Relaxed structures from a DFT study of CH3NCH2 adsorbed on Hf/N-terminated HfN(100)

They can include metastable forms and reference structures, such as a clean host or a free molecule. Learned potentials proposed many of the starting structures, and made any amorphous part.

A slab (C2H5Hf40N41), relaxed in rev-vdW-DF2 with the first 40 atoms held:
88
Lattice="10.1277 0 0 0 10.1277 0 0 0 25" pbc="T T F"
N 0.01 0 6
Hf 5.074 0 6
N 3.048 1.013 6
Hf 8.112 1.013 6
Hf 1.023 2.026 6
N 6.087 2.026 6
Hf 4.061 3.038 6
N 9.125 3.038 6
N 2.035 4.051 6
Hf 7.099 4.051 6
Hf 0.01 5.064 6
N 5.074 5.064 6
Hf 3.048 6.077 6
N 8.112 6.077 6
N 1.023 7.089 6
Hf 6.087 7.089 6
N 4.061 8.102 6
Hf 9.125 8.102 6
Hf 2.035 9.115 6
N 7.099 9.115 6
Hf 0.01 0 8.265
N 5.074 0 8.265
Hf 3.048 1.013 8.265
N 8.112 1.013 8.265
N 1.023 2.026 8.265
Hf 6.087 2.026 8.265
N 4.061 3.038 8.265
Hf 9.125 3.038 8.265
Hf 2.035 4.051 8.265
N 7.099 4.051 8.265
N 0.01 5.064 8.265
Hf 5.074 5.064 8.265
N 3.048 6.077 8.265
Hf 8.112 6.077 8.265
Hf 1.023 7.089 8.265
N 6.087 7.089 8.265
Hf 4.061 8.102 8.265
N 9.125 8.102 8.265
N 2.035 9.115 8.265
Hf 7.099 9.115 8.265
Hf 8.111 1.02 10.523
Hf 1.041 2.017 10.53
Hf 4.049 3.023 10.529
N 9.129 3.034 10.548
Hf 7.099 4.063 10.53
Hf 0.009 5.056 10.53
Hf 3.065 6.101 10.528
Hf 6.06 7.101 10.529
Hf 9.125 8.097 10.522
Hf 2.069 9.125 10.511
Hf 5.039 10.116 10.511
N 3.05 1.008 10.598
N 6.081 2.021 10.563
N 2.039 4.059 10.573
N 5.07 5.062 10.568
N 8.104 6.084 10.555
N 1.028 7.095 10.562
N 4.06 8.107 10.589
N 7.091 9.121 10.562
N 0.018 10.124 10.562
N 5.125 0.018 12.717
Hf 10.122 0.003 12.703
Hf 6.102 2.038 12.704
Hf 9.121 3.043 12.707
Hf 2.027 4.048 12.721
Hf 5.079 5.067 12.715
Hf 8.118 6.073 12.708
Hf 1.007 7.084 12.703
N 1.984 9.102 12.716
Hf 7.11 9.119 12.703
N 3.046 6.085 12.835
N 6.077 7.099 12.837
Hf 3.054 0.994 12.922
N 8.108 1.015 12.851
N 1.028 2.016 12.858
N 4.064 3.034 12.854
N 7.096 4.06 12.862
N 0.014 5.062 12.862
N 9.125 8.103 12.85
Hf 4.046 8.145 13.049
N 3.853 8.721 15
C 3.389 10.117 15.035
H 2.433 0.044 15.612
H 4.124 0.606 15.609
H 4.407 7.062 16.171
C 4.06 8.103 16.289
H 3.127 8.086 16.89
H 4.817 8.649 16.889

A slab (C2H5Hf40N41), relaxed in rev-vdW-DF2 with the first 40 atoms held:
88
Lattice="10.1277 0 0 0 10.1277 0 0 0 25" pbc="T T F"
N 0.01 0 6
Hf 5.074 0 6
N 3.048 1.013 6
Hf 8.112 1.013 6
Hf 1.023 2.026 6
N 6.087 2.026 6
Hf 4.061 3.038 6
N 9.125 3.038 6
N 2.035 4.051 6
Hf 7.099 4.051 6
Hf 0.01 5.064 6
N 5.074 5.064 6
Hf 3.048 6.077 6
N 8.112 6.077 6
N 1.023 7.089 6
Hf 6.087 7.089 6
N 4.061 8.102 6
Hf 9.125 8.102 6
Hf 2.035 9.115 6
N 7.099 9.115 6
Hf 0.01 0 8.265
N 5.074 0 8.265
Hf 3.048 1.013 8.265
N 8.112 1.013 8.265
N 1.023 2.026 8.265
Hf 6.087 2.026 8.265
N 4.061 3.038 8.265
Hf 9.125 3.038 8.265
Hf 2.035 4.051 8.265
N 7.099 4.051 8.265
N 0.01 5.064 8.265
Hf 5.074 5.064 8.265
N 3.048 6.077 8.265
Hf 8.112 6.077 8.265
Hf 1.023 7.089 8.265
N 6.087 7.089 8.265
Hf 4.061 8.102 8.265
N 9.125 8.102 8.265
N 2.035 9.115 8.265
Hf 7.099 9.115 8.265
Hf 5.062 0.035 10.511
Hf 8.097 1.025 10.529
Hf 1.047 2.009 10.528
Hf 4.071 3.004 10.511
Hf 7.09 4.033 10.53
Hf 0.002 5.064 10.53
Hf 3.043 6.077 10.522
N 8.108 6.072 10.548
Hf 6.094 7.091 10.523
Hf 9.136 8.103 10.53
Hf 2.048 9.141 10.528
N 0.008 0.004 10.568
N 3.053 1.014 10.589
N 6.082 2.024 10.598
N 9.132 3.035 10.573
N 2.041 4.046 10.562
N 5.07 5.056 10.562
N 1.03 7.097 10.555
N 4.067 8.111 10.562
N 7.094 9.121 10.563
Hf 9.122 3.047 12.721
N 4.048 3.09 12.716
Hf 2.03 4.067 12.704
Hf 5.076 5.08 12.703
Hf 8.116 6.08 12.707
Hf 1.019 7.083 12.708
Hf 4.065 8.091 12.703
Hf 7.111 9.1 12.704
Hf 0.013 10.122 12.715
N 5.093 10.077 12.717
N 1.031 2.028 12.835
N 2.045 9.125 12.837
N 8.108 1.01 12.854
Hf 6.067 2.019 12.923
N 7.09 4.046 12.857
N 0.008 5.06 12.862
N 3.049 6.077 12.85
N 6.089 7.094 12.851
N 9.134 8.106 12.862
Hf 3.09 1.028 13.048
N 3.667 1.219 15
C 5.062 1.686 15.035
H 5.679 0.954 15.612
H 5.114 2.644 15.61
H 2.012 0.651 16.171
C 3.052 1.003 16.288
H 3.602 0.245 16.884
H 3.031 1.932 16.895

A slab (C2H5Hf40N41), relaxed in rev-vdW-DF2 with the first 40 atoms held:
88
Lattice="10.1277 0 0 0 10.1277 0 0 0 25" pbc="T T F"
N 0.01 0 6
Hf 5.074 0 6
N 3.048 1.013 6
Hf 8.112 1.013 6
Hf 1.023 2.026 6
N 6.087 2.026 6
Hf 4.061 3.038 6
N 9.125 3.038 6
N 2.035 4.051 6
Hf 7.099 4.051 6
Hf 0.01 5.064 6
N 5.074 5.064 6
Hf 3.048 6.077 6
N 8.112 6.077 6
N 1.023 7.089 6
Hf 6.087 7.089 6
N 4.061 8.102 6
Hf 9.125 8.102 6
Hf 2.035 9.115 6
N 7.099 9.115 6
Hf 0.01 0 8.265
N 5.074 0 8.265
Hf 3.048 1.013 8.265
N 8.112 1.013 8.265
N 1.023 2.026 8.265
Hf 6.087 2.026 8.265
N 4.061 3.038 8.265
Hf 9.125 3.038 8.265
Hf 2.035 4.051 8.265
N 7.099 4.051 8.265
N 0.01 5.064 8.265
Hf 5.074 5.064 8.265
N 3.048 6.077 8.265
Hf 8.112 6.077 8.265
Hf 1.023 7.089 8.265
N 6.087 7.089 8.265
Hf 4.061 8.102 8.265
N 9.125 8.102 8.265
N 2.035 9.115 8.265
Hf 7.099 9.115 8.265
Hf 5.066 0 10.53
N 3.044 1.008 10.548
Hf 8.107 1.012 10.522
Hf 1.03 2.027 10.523
Hf 4.073 3.039 10.53
Hf 7.112 4.077 10.528
Hf 10.126 5.098 10.511
Hf 3.033 6.089 10.529
Hf 6.111 7.072 10.528
Hf 9.134 8.068 10.511
Hf 2.026 9.097 10.53
N 6.094 2.033 10.555
N 9.131 3.047 10.562
N 2.03 4.057 10.563
N 5.072 5.067 10.568
N 8.117 6.078 10.589
N 1.018 7.088 10.598
N 4.069 8.099 10.573
N 7.105 9.11 10.562
N 0.006 10.12 10.562
Hf 0.013 0.016 12.703
Hf 3.053 1.016 12.707
Hf 6.083 2.019 12.708
Hf 9.129 3.027 12.703
Hf 2.048 4.035 12.704
N 0.028 5.013 12.716
Hf 5.077 5.058 12.715
Hf 4.058 8.11 12.721
N 9.111 8.154 12.717
Hf 7.094 9.131 12.703
N 7.109 4.061 12.836
N 6.095 7.092 12.835
N 8.113 1.013 12.85
N 1.025 2.03 12.851
N 4.07 3.042 12.862
N 3.044 6.073 12.854
Hf 1.003 7.083 12.921
N 2.026 9.109 12.858
N 5.072 10.124 12.862
Hf 8.155 6.092 13.049
N 8.728 6.282 15.001
C 10.125 6.745 15.033
H 0.615 6.006 15.601
H 0.054 7.698 15.616
H 7.068 5.733 16.174
C 8.111 6.073 16.29
H 8.655 5.311 16.886
H 8.101 7.004 16.895

A slab (C2H5Hf40N41), relaxed in rev-vdW-DF2 with the first 40 atoms held:
88
Lattice="10.1277 0 0 0 10.1277 0 0 0 25" pbc="T T F"
N 0.01 0 6
Hf 5.074 0 6
N 3.048 1.013 6
Hf 8.112 1.013 6
Hf 1.023 2.026 6
N 6.087 2.026 6
Hf 4.061 3.038 6
N 9.125 3.038 6
N 2.035 4.051 6
Hf 7.099 4.051 6
Hf 0.01 5.064 6
N 5.074 5.064 6
Hf 3.048 6.077 6
N 8.112 6.077 6
N 1.023 7.089 6
Hf 6.087 7.089 6
N 4.061 8.102 6
Hf 9.125 8.102 6
Hf 2.035 9.115 6
N 7.099 9.115 6
Hf 0.01 0 8.265
N 5.074 0 8.265
Hf 3.048 1.013 8.265
N 8.112 1.013 8.265
N 1.023 2.026 8.265
Hf 6.087 2.026 8.265
N 4.061 3.038 8.265
Hf 9.125 3.038 8.265
Hf 2.035 4.051 8.265
N 7.099 4.051 8.265
N 0.01 5.064 8.265
Hf 5.074 5.064 8.265
N 3.048 6.077 8.265
Hf 8.112 6.077 8.265
Hf 1.023 7.089 8.265
N 6.087 7.089 8.265
Hf 4.061 8.102 8.265
N 9.125 8.102 8.265
N 2.035 9.115 8.265
Hf 7.099 9.115 8.265
Hf 5.084 0.021 10.535
Hf 8.095 1.021 10.532
Hf 1.023 2.026 10.529
N 6.086 2.024 10.541
Hf 4.079 3.03 10.536
Hf 7.088 4.03 10.538
Hf 0.007 5.067 10.529
Hf 3.045 6.074 10.528
Hf 6.087 7.089 10.525
Hf 9.129 8.105 10.526
Hf 2.037 9.112 10.527
N 0.005 0.005 10.56
N 3.05 1.013 10.56
N 9.124 3.039 10.561
N 2.04 4.047 10.556
N 5.073 5.066 10.551
N 8.107 6.071 10.562
N 1.024 7.089 10.553
N 4.065 8.107 10.56
N 7.1 9.115 10.556
Hf 0.015 -0.001 12.714
Hf 3.045 1.01 12.715
Hf 9.132 3.04 12.717
Hf 2.031 4.055 12.711
Hf 5.072 5.07 12.705
Hf 8.115 6.078 12.716
Hf 1.023 7.09 12.715
Hf 4.06 8.1 12.714
Hf 7.097 9.106 12.709
N 8.121 1.008 12.825
N 1.023 2.025 12.847
Hf 6.082 2.027 12.833
N 4.052 3.046 12.837
N 7.104 4.066 12.834
N 0.009 5.064 12.85
N 6.086 7.09 12.842
N 5.071 10.114 12.833
N 3.047 6.075 12.852
N 9.126 8.104 12.851
N 2.037 9.117 12.851
N 6.171 2.088 15.104
H 7.38 0.42 15.363
H 4.498 3.315 15.474
H 6.081 4.142 15.531
C 6.823 1.228 15.843
C 5.546 3.208 15.796
H 6.83 1.298 16.937
H 5.582 3.091 16.892
